Relaxed point defects in YOF (P4/nmm)

Each is one defect in a periodic cell, named by the atoms that it adds and removes. Nearby atoms may have rearranged, and its site needn't be the most stable one. Unless it was free, the lattice is the bulk crystal's, which may come from another functional.

One interstitial N atom (F20NO20Y20, charge +2, atomic moments summing to 0.8 μB), relaxed in r2SCAN:
61
Lattice="3.8333 7.6667 -5.4504 3.8333 7.6667 5.4504 7.6667 -3.8333 -5.4504" pbc="T T T"
F 10.51 4.826 -8.154
F 12.448 6.693 -8.209
Y 10.517 2.941 -6.615
Y 6.758 6.653 -6.647
Y 10.527 6.748 -6.606
O 8.611 -0.99 -5.536
O 6.723 4.792 -5.481
O 4.912 6.835 -5.453
O 12.468 6.765 -5.506
O 6.681 0.919 -5.407
O 8.63 2.856 -5.435
O 10.519 4.844 -5.448
O 8.59 6.742 -5.384
O 10.508 8.687 -5.406
Y 12.502 8.677 -4.369
Y 8.644 0.92 -4.322
Y 4.767 0.95 -4.267
Y 4.834 4.84 -4.315
Y 8.622 4.75 -4.286
Y 4.692 8.656 -4.213
Y 8.851 8.407 -4.026
F 2.802 4.857 -2.812
F 12.424 6.746 -2.819
F 4.798 -0.907 -2.68
F 6.715 0.981 -2.698
F 8.612 2.879 -2.731
F 6.722 4.813 -2.737
F 10.578 4.776 -2.697
F 8.699 6.615 -2.66
F 4.721 6.704 -2.718
F 6.746 8.462 -2.674
F 10.619 8.553 -2.652
F 8.769 10.524 -2.669
F 12.405 10.57 -2.748
F 10.548 12.562 -2.729
F 2.82 0.992 -2.637
F 4.752 2.957 -2.63
Y 2.687 3.065 -1.43
Y 6.778 2.858 -1.235
Y 10.596 2.922 -1.165
Y 6.749 10.545 -1.159
Y 6.647 6.692 -1.115
Y 10.485 6.661 -1.087
Y 10.54 10.509 -1.108
O 8.629 2.895 -0.071
O 2.884 4.813 -0.108
O 6.564 4.673 0
O 4.758 6.744 0.031
O 8.544 6.666 0.041
O 6.696 8.643 0.026
O 6.776 12.511 -0.046
O 2.989 1.188 0.109
O 4.55 2.759 0.107
O 10.512 4.775 0.077
O 8.629 10.547 0.064
N 3.42 2.323 0.764
Y 4.773 8.678 1.138
Y 8.547 4.756 1.163
Y 4.728 4.898 1.206
F 2.868 4.787 2.681
F 4.785 6.691 2.73

One interstitial N atom (F20NO20Y20, charge -2, atomic moments summing to 0.5 μB), loosely relaxed in r2SCAN:
61
Lattice="3.8333 7.6667 -5.4504 3.8333 7.6667 5.4504 7.6667 -3.8333 -5.4504" pbc="T T T"
F 8.787 2.416 -7.917
F 9.977 4.756 -7.857
F 12.461 6.165 -7.916
Y 6.664 6.591 -6.682
Y 6.804 2.791 -6.542
Y 10.565 6.624 -6.497
Y 10.583 2.903 -6.433
O 6.751 4.716 -5.486
O 8.613 6.666 -5.456
O 6.704 0.924 -5.384
O 10.541 8.601 -5.416
O 8.635 2.886 -5.307
O 12.435 6.695 -5.259
O 12.467 10.557 -5.279
O 8.646 -0.883 -5.167
O 10.607 4.768 -5.223
O 4.822 6.566 -5.229
Y 8.56 8.653 -4.44
Y 4.853 4.633 -4.275
Y 4.925 8.558 -4.295
Y 8.612 1.021 -4.182
Y 8.605 4.844 -4.246
Y 12.382 8.631 -4.214
F 3.062 2.153 -3.22
F 5.578 2.766 -3.033
F 8.025 10.646 -2.962
F 6.914 8.221 -2.917
F 6.652 5.18 -2.835
F 10.213 8.989 -2.805
F 10.658 12.071 -2.781
F 4.91 -0.677 -2.676
F 9.052 6.534 -2.723
F 8.602 3.24 -2.556
F 7.128 0.779 -2.515
F 10.951 4.653 -2.485
F 4.629 7.132 -2.486
F 3.457 4.787 -2.436
F 12.302 7.214 -2.443
F 9.916 1.001 -2.344
O 1.728 0.947 -1.209
Y 6.804 2.811 -1.125
Y 2.779 3.012 -1.099
Y 6.665 6.72 -1.138
Y 6.622 10.619 -1.088
Y 10.622 6.614 -0.992
Y 10.599 2.856 -0.933
N 2.868 0.938 -0.274
O 4.828 2.896 -0.154
O 6.689 8.649 -0.152
O 8.623 10.527 -0.176
O 6.742 4.762 -0.084
O 8.622 6.698 -0.031
O 4.839 6.704 0.142
O 2.899 4.848 0.222
O 10.553 4.783 0.233
O 6.685 12.422 0.228
Y 4.898 4.744 1.138
Y 8.534 8.632 1.087
Y 8.576 4.877 1.193
Y 4.949 8.604 1.3
F 4.596 5.983 3.042

One interstitial N atom (F20NO20Y20, charge -3), loosely relaxed in r2SCAN:
61
Lattice="3.8333 7.6667 -5.4504 3.8333 7.6667 5.4504 7.6667 -3.8333 -5.4504" pbc="T T T"
F 11.589 6.583 -8.481
F 9.92 4.75 -7.836
Y 10.491 2.918 -6.566
Y 6.764 6.663 -6.565
Y 6.838 2.868 -6.513
Y 10.416 6.715 -6.515
O 8.636 -0.997 -5.706
O 12.436 6.676 -5.616
O 6.721 0.908 -5.472
O 4.844 6.72 -5.469
O 10.532 8.677 -5.474
O 8.658 2.84 -5.266
O 6.725 4.761 -5.308
O 10.528 4.821 -5.31
O 8.597 6.742 -5.268
O 12.489 10.56 -5.306
Y 4.81 1.017 -4.377
Y 4.736 4.809 -4.375
Y 12.44 8.569 -4.376
Y 8.782 0.701 -4.299
Y 5.055 8.785 -4.298
Y 8.47 8.883 -4.303
Y 8.627 4.791 -4.224
N 6.707 10.535 -3.458
F 10.419 1.817 -3.022
F 6.85 7.752 -3.034
F 9.493 10.669 -3.029
F 4.728 2.793 -2.92
F 2.967 4.742 -2.911
F 12.528 6.796 -2.919
F 7.016 1.373 -2.794
F 4.394 7.03 -2.782
F 10.229 8.205 -2.797
F 4.869 -0.478 -2.571
F 11.034 4.712 -2.566
F 6.227 4.866 -2.568
F 12.38 10.05 -2.564
F 8.592 3.491 -2.386
F 8.666 6.072 -2.378
F 11.172 12.492 -2.38
Y 2.877 2.877 -1.348
Y 6.708 10.544 -1.267
Y 6.755 2.931 -1.115
Y 10.55 3.003 -1.06
Y 6.699 6.582 -1.067
Y 10.498 6.655 -1.115
O 2.917 0.968 -0.257
O 4.784 2.917 -0.256
O 2.836 4.782 -0.251
O 6.742 8.604 -0.169
O 8.649 10.576 -0.167
O 6.676 12.482 -0.161
O 4.741 6.696 -0.018
O 8.595 6.697 0.139
O 6.676 4.764 0.183
O 10.578 4.824 0.184
Y 4.537 4.635 1.149
Y 4.851 8.609 1.072
Y 8.626 4.797 1.226
F 6.626 8.687 2.53
F 5.213 6.391 2.657
